Relaxed surfaces of SrZnCdSb2 (P3m1)

Miller indices refer to the conventional cell with roughly a = 4.6 Å, c = 7.8 Å. A slab's termination, or an adsorbate's site, needn't be the most stable one. Unless it was free, the lattice is the bulk crystal's, which may come from another functional.

A (01-11) slab (4 Cd, 8 Sb, 4 Sr and 4 Zn atoms), relaxed in r2SCAN with the first 8 atoms held:
20
Lattice="4.6402 0 0 -2.3201 8.7922 0 0 0 28.2583" pbc="T T F"
Sb 2.32 8.196 12.091
Sr 2.32 1.836 12.347
Sb 0 4.252 12.611
Cd 2.32 5.63 13.41
Zn 2.32 8.692 14.848
Sb 2.32 1.24 15.665
Sr 0 3.672 15.922
Sb 2.32 6.089 16.186
Zn 2.32 4.94 8.506
Sb 0 6.307 8.61
Sb 2.32 2.31 8.719
Sr 2.32 8.677 8.838
Cd 0 3.462 9.908
Zn 0 6.837 11.29
Cd 0 7.491 17.225
Zn 2.32 2.188 18.147
Sb 0 3.066 19.265
Sr 2.32 5.489 19.461
Cd 0 0.395 19.924
Sb 0 7.695 20.107

A (0001) slab (2 Cd, 4 Sb, 2 Sr and 2 Zn atoms), relaxed in r2SCAN with the first 4 atoms held:
10
Lattice="4.6402 0 0 -2.3201 4.0185 0 0 0 28.9746" pbc="T T F"
Sb 0 2.679 12.594
Cd 2.32 1.34 13.454
Zn 0 2.679 15.52
Sb 2.32 1.34 16.34
Zn 0 2.679 8.149
Sb 2.32 1.34 8.337
Sr 0 0 10.559
Sr 0 0 18.373
Sb 0 2.679 20.514
Cd 2.32 1.34 21.085

A (01-12) slab (6 Cd, 12 Sb, 6 Sr and 6 Zn atoms), relaxed in r2SCAN with the first 10 atoms held:
30
Lattice="4.6402 0 0 0 11.2138 0 0 0 30.4643" pbc="T T F"
Sb 2.32 8.134 13.305
Cd 0 9.694 13.622
Sr 0 5.76 13.825
Zn 0 1.841 14.01
Sb 2.32 3.373 14.357
Sb 0 11.015 16.107
Cd 2.32 1.361 16.425
Sr 2.32 8.64 16.627
Zn 2.32 4.721 16.813
Sb 0 6.253 17.159
Sb 2.32 2.205 7.469
Cd 0 3.543 8.053
Sr 0 0.013 8.243
Sb 2.32 8.893 8.795
Zn 0 7.603 9.128
Sb 0 5.226 10.356
Sr 2.32 2.818 10.918
Cd 2.32 6.741 10.907
Zn 2.32 10.225 11.214
Sb 0 0.508 11.583
Sb 2.32 2.856 18.878
Zn 0 7.908 19.24
Sr 0 0.481 19.404
Cd 0 4.43 19.55
Sb 2.32 9.107 19.954
Cd 2.32 6.83 21.595
Zn 2.32 10.857 22.025
Sb 0 5.473 22.214
Sr 2.32 3.045 22.293
Sb 0 0.636 22.773

A (01-13) slab (6 Cd, 12 Sb, 6 Sr and 6 Zn atoms), relaxed in r2SCAN with the first 14 atoms held:
30
Lattice="4.6402 0 0 -2.3201 14.3698 0 0 0 28.2953" pbc="T T F"
Sb 0 1.133 11.848
Zn 0 13.934 11.806
Sb 2.32 8.97 12.074
Cd 0 10.562 12.081
Sr 0 6.742 13.047
Zn 0 2.935 13.993
Sb 2.32 4.505 14.035
Sb 0 12.341 14.261
Cd 2.32 13.933 14.268
Sr 2.32 10.114 15.234
Zn 2.32 6.307 16.18
Sb 0 7.876 16.221
Sb 0 1.343 16.448
Cd 2.32 2.935 16.455
Sb 2.32 2.067 7.514
Cd 0 3.523 7.874
Sr 0 0.081 8.651
Sb 0 12.193 9.623
Sb 0 5.632 9.745
Cd 2.32 7.026 10.029
Zn 2.32 11.017 10.254
Sr 2.32 3.318 10.751
Sr 0 13.453 17.427
Zn 0 9.93 17.996
Cd 0 5.937 18.257
Sb 2.32 11.043 18.527
Sb 2.32 4.622 18.842
Sr 0 2.241 19.671
Zn 2.32 13.226 20.085
Sb 2.32 0.042 20.632
